Relaxed structures: Cmcm ScGe(111) on I4/mcm Hf2Si(101)

1 cell of ScGe(111) on 1 of Hf2Si(101), with [10-1] along [1-1-1]; the film is strained by −0.7% and −4.4% in the plane and +0.8% along its normal. The learned potential PET-MAD placed the film on the substrate, for up to three pairs of terminations. DFT then relaxed up to 6 Å on each side of the interface, with the rest of the substrate held and the rest of the film rigid, and the same atoms of each slab alone.

The interface (10 Ge, 12 Hf, 10 Sc and 6 Si atoms), relaxed in r2SCAN+rVV10:
38
Lattice="5.2934 0 0 1.2558 5.1422 0 0 0 38.4" pbc="T T F"
Hf 4.273 4.702 7.242
Si 0.401 0.236 7.39
Hf 1.686 2.634 7.945
Hf 4.276 2.051 9.098
Si 5.666 4.44 9.533
Hf 1.769 0.076 9.877
Hf 1.747 2.679 11.163
Si 4.396 3.45 11.534
Hf 4.52 0.694 11.934
Hf 1.757 0.073 13.195
Si 3.127 2.462 13.575
Hf 5.775 3.246 13.936
Hf 4.526 0.697 15.23
Si 1.872 1.494 15.574
Hf 3.252 3.88 15.989
Hf 5.776 3.235 17.23
Si 0.635 0.5 17.678
Hf 3.268 1.27 17.887
Sc 3.294 3.97 19.539
Ge 5.943 4.498 19.637
Sc 0.728 1.818 20.252
Ge 3.376 1.387 20.556
Ge 3.397 5.116 22.243
Sc 6.059 4.656 22.397
Sc 3.497 2.522 23.029
Ge 0.857 2.027 23.11
Ge 4.917 0.675 24.927
Sc 2.273 0.212 25.054
Sc 0.976 3.205 25.66
Ge 3.624 2.743 25.787
Ge 2.413 1.38 27.585
Sc 5.059 0.916 27.721
Sc 3.76 3.917 28.318
Ge 1.108 3.428 28.405
Sc 2.591 1.572 30.34
Ge 5.218 2.17 30.381
Sc 1.201 4.601 30.867
Ge 3.798 4.059 31.198

The slab of I4/mcm Hf2Si(101) alone (12 Hf and 6 Si atoms), relaxed in r2SCAN+rVV10:
18
Lattice="5.2934 0 0 1.2558 5.1422 0 0 0 24" pbc="T T F"
Hf 4.273 4.702 6.693
Si 0.401 0.236 6.841
Hf 1.686 2.634 7.396
Hf 4.276 2.051 8.549
Si 5.666 4.44 8.984
Hf 1.769 0.076 9.328
Hf 1.747 2.679 10.614
Si 4.396 3.45 10.985
Hf 4.52 0.694 11.385
Hf 1.759 0.079 12.637
Si 3.118 2.463 13.027
Hf 5.774 3.234 13.389
Hf 4.481 0.698 14.688
Si 1.838 1.467 15.031
Hf 3.244 3.849 15.466
Hf 5.825 3.249 16.614
Si 0.59 0.504 17.149
Hf 3.248 1.315 17.313

The strained slab of Cmcm ScGe(111) alone (10 Ge and 10 Sc atoms), relaxed in r2SCAN+rVV10:
20
Lattice="5.2934 0 0 1.2558 5.1422 0 0 0 25.6" pbc="T T F"
Ge 6.027 4.555 6.921
Sc 3.337 3.996 7.287
Ge 3.334 1.286 7.696
Sc 0.673 1.88 7.827
Ge 3.423 5.141 9.747
Sc 6.061 4.654 9.803
Sc 3.496 2.508 10.418
Ge 0.85 2.046 10.565
Ge 4.922 0.683 12.371
Sc 2.278 0.22 12.498
Sc 0.981 3.214 13.104
Ge 3.628 2.751 13.231
Ge 2.418 1.388 15.029
Sc 5.064 0.924 15.165
Ge 1.112 3.437 15.849
Sc 3.765 3.925 15.762
Sc 2.595 1.58 17.784
Ge 5.223 2.178 17.825
Sc 1.206 4.609 18.311
Ge 3.803 4.067 18.642
